Relaxed crystal structures

CsRb2P (Fm-3m), relaxed in r2SCAN:
{"group": "Fm-3m", "cell": {"a": 8.408}, "sites": [["P", "4a", 0, 0, 0], ["Cs", "4b", 0.5, 0.5, 0.5], ["Rb", "8c", 0.25, 0.25, 0.25]]}

Cs2KP (P63/mmc), relaxed in r2SCAN:
{"group": "P6_3/mmc", "cell": {"a": 5.813, "c": 11.461}, "sites": [["P", "2c", "1/3", "2/3", 0.25], ["K", "2b", 0, 0, 0.25], ["Cs", "4f", "1/3", "2/3", 0.5853]]}
